Relaxed surfaces of In2O3 (Ia-3)

Miller indices refer to the conventional cell with roughly a = 10.1 Å. A slab's termination, or an adsorbate's site, needn't be the most stable one. Unless it was free, the lattice is the bulk crystal's, which may come from another functional.

A (111) slab (96 In and 144 O atoms), relaxed in r2SCAN+rVV10 with the first 80 atoms held:
240
Lattice="14.3254 0 0 7.1627 12.4061 0 0 0 31.0309" pbc="T T F"
O 12.698 7.261 13.018
O 16.014 7.366 13.018
O 14.265 10.186 13.018
O 14.003 4.252 13.28
O 17.967 10.001 13.28
O 11.006 10.56 13.28
O 5.209 0.755 13.446
O 11.067 4.134 13.446
O 5.212 7.517 13.446
O 1.893 0.79 13.545
O 12.695 1.244 13.545
O 6.901 10.372 13.545
In 14.568 2.208 13.855
In 15.873 5.309 13.855
In 10.987 8.411 13.855
In 8.953 11.092 13.855
In 16.116 11.092 13.855
In 19.455 11.512 13.855
In 3.581 2.068 14.053
In 10.744 2.068 14.053
In 7.163 8.271 14.053
In 14.325 8.271 14.053
In 6.92 1.928 14.252
In 9.196 5.029 14.252
In 5.372 5.449 14.252
In 12.535 5.449 14.252
In 17.664 8.131 14.252
In 12.777 11.232 14.252
O 8.793 2.891 14.561
O 5.27 3.345 14.561
O 7.425 6.17 14.561
O 10.421 0.002 14.661
O 1.953 3.38 14.661
O 9.113 9.024 14.661
O 17.645 5.982 14.827
O 10.683 6.541 14.827
O 14.648 12.29 14.827
O 14.386 6.356 15.088
O 12.637 9.176 15.088
O 15.953 9.281 15.088
O 14.265 1.915 15.942
O 19.86 11.396 15.942
O 8.851 11.501 15.942
O 3.642 1.73 16.204
O 11.006 2.289 16.204
O 6.84 8.387 16.204
O 12.372 4.891 16.37
O 18.229 8.269 16.37
O 12.375 11.653 16.37
O 6.901 2.101 16.47
O 9.055 4.926 16.47
O 5.532 5.379 16.47
In 10.987 0.14 16.779
In 1.791 2.821 16.779
In 8.953 2.821 16.779
In 5.129 3.242 16.779
In 7.405 6.343 16.779
In 8.711 9.445 16.779
In 0 0 16.978
In 7.163 0 16.978
In 3.581 6.203 16.978
In 10.744 6.203 16.978
In 12.777 2.961 17.176
In 14.083 6.063 17.176
In 16.359 9.164 17.176
In 12.535 9.585 17.176
In 19.697 9.585 17.176
In 10.501 12.266 17.176
O 15.956 7.027 17.486
O 12.433 7.481 17.486
O 14.587 10.305 17.486
O 9.113 0.753 17.585
O 3.259 4.137 17.585
O 9.116 7.516 17.585
O 14.648 4.019 17.751
O 10.482 10.117 17.751
O 17.846 10.676 17.751
O 12.637 0.905 18.013
O 1.628 1.01 18.013
O 7.223 10.491 18.013
O 14.384 2.003 7.179
O 8.868 11.354 7.179
O 19.724 11.456 7.179
O 3.662 1.835 7.524
O 10.905 2.254 7.524
O 6.921 8.317 7.524
O 6.981 2.15 7.597
O 8.973 4.97 7.597
O 5.534 5.286 7.597
O 12.388 4.979 7.666
O 18.145 8.238 7.666
O 12.444 11.595 7.666
In 0 0 7.975
In 8.961 2.873 7.999
In 5.17 3.209 7.999
In 7.356 6.324 7.999
In 11.065 0.194 8.129
In 1.798 2.727 8.129
In 8.625 9.486 8.129
In 7.053 0.1 8.248
In 10.713 6.058 8.248
In 3.722 6.248 8.248
In 12.796 2.956 8.274
In 19.693 9.604 8.274
In 10.487 12.253 8.274
In 14.002 6.035 8.484
O 15.873 6.968 8.533
O 12.423 7.582 8.533
In 16.423 9.109 8.484
In 12.55 9.668 8.484
O 14.68 10.263 8.533
O 9.044 0.69 8.751
O 3.238 4.229 8.751
O 9.206 7.487 8.751
O 14.672 4.046 9.015
O 10.493 10.083 9.015
O 17.811 10.683 9.015
O 1.629 0.92 9.25
O 12.714 0.95 9.25
O 7.145 10.536 9.25
O 5.532 3.123 10.094
O 8.855 3.229 10.094
O 7.101 6.054 10.094
O 6.842 0.083 10.377
O 10.833 5.884 10.377
O 3.813 6.439 10.377
O 12.371 3.397 10.512
O 19.523 9.015 10.512
O 11.082 12.4 10.512
O 14.033 6.281 10.628
O 16.194 9.012 10.628
O 12.749 9.519 10.628
In 8.72 1.167 10.914
In 3.814 4.271 10.914
In 16.092 6.922 10.938
In 8.955 6.968 10.914
In 12.274 7.415 10.938
In 14.61 10.475 10.938
In 7.163 4.135 11.136
In 14.298 4.117 11.132
In 17.936 10.324 11.132
In 10.742 10.371 11.132
In 2.031 0.867 11.309
In 5.354 1.307 11.332
In 12.559 1.326 11.309
In 10.516 3.983 11.332
In 5.618 7.116 11.332
In 6.898 10.214 11.309
O 14.603 2.037 11.651
O 16.257 4.887 11.723
O 10.429 8.29 11.723
O 8.788 11.147 11.651
O 16.29 11.635 11.723
O 19.585 11.628 11.651
O 10.48 1.834 11.899
O 3.511 2.413 11.899
O 7.497 8.159 11.899
O 7.223 2.207 12.154
O 5.463 5.047 12.154
O 8.802 5.152 12.154
O 5.523 3.119 18.877
O 8.863 3.224 18.877
O 7.102 6.063 18.877
O 6.828 0.111 19.132
O 10.815 5.858 19.132
O 3.845 6.437 19.132
O 12.394 3.384 19.308
O 19.523 9.042 19.308
O 11.059 12.387 19.308
O 14.048 6.234 19.38
O 16.228 9.049 19.38
O 12.7 9.53 19.38
In 8.708 1.155 19.698
In 3.809 4.288 19.698
In 16.092 6.945 19.722
In 8.971 6.964 19.698
In 12.294 7.404 19.722
In 14.59 10.463 19.722
In 7.163 4.135 19.895
In 14.353 4.154 19.899
In 10.746 10.306 19.899
In 17.877 10.353 19.899
In 2.051 0.855 20.093
In 5.371 1.303 20.117
In 12.559 1.349 20.093
In 10.512 4 20.117
In 5.606 7.103 20.117
In 6.878 10.202 20.093
O 14.618 1.989 20.403
O 8.739 11.158 20.403
O 19.619 11.665 20.403
O 16.28 4.873 20.519
O 10.406 8.277 20.519
O 16.291 11.662 20.519
O 10.512 1.832 20.654
O 3.493 2.386 20.654
O 7.483 8.188 20.654
O 7.224 2.217 20.937
O 5.471 5.042 20.937
O 8.794 5.148 20.937
O 15.936 7.32 21.781
O 12.697 7.351 21.781
O 14.343 10.141 21.781
O 13.979 4.225 22.016
O 18.003 9.994 22.016
O 10.995 10.594 22.016
O 5.119 0.783 22.28
O 11.087 4.042 22.28
O 5.282 7.581 22.28
O 1.902 0.689 22.498
O 12.777 1.303 22.498
In 14.648 2.236 22.547
O 6.808 10.414 22.498
In 8.938 11.008 22.547
In 19.39 11.568 22.547
In 10.603 2.022 22.783
In 3.613 2.212 22.783
In 15.855 5.315 22.757
In 7.272 8.171 22.783
In 11.001 8.424 22.757
In 16.121 11.073 22.757
In 12.527 5.544 22.902
In 17.586 8.077 22.902
In 12.863 11.191 22.902
In 6.969 1.947 23.032
In 9.155 5.062 23.032
In 5.364 5.398 23.032
In 14.325 8.271 23.056
O 10.506 0.032 23.365
O 8.791 2.985 23.434
O 1.938 3.291 23.365
O 5.352 3.3 23.434
O 7.345 6.121 23.434
O 9.044 9.082 23.365
O 17.746 6.017 23.507
O 10.663 6.435 23.507
O 14.567 12.36 23.507
O 14.266 6.268 23.852
O 16.089 9.221 23.852
O 12.62 9.323 23.852
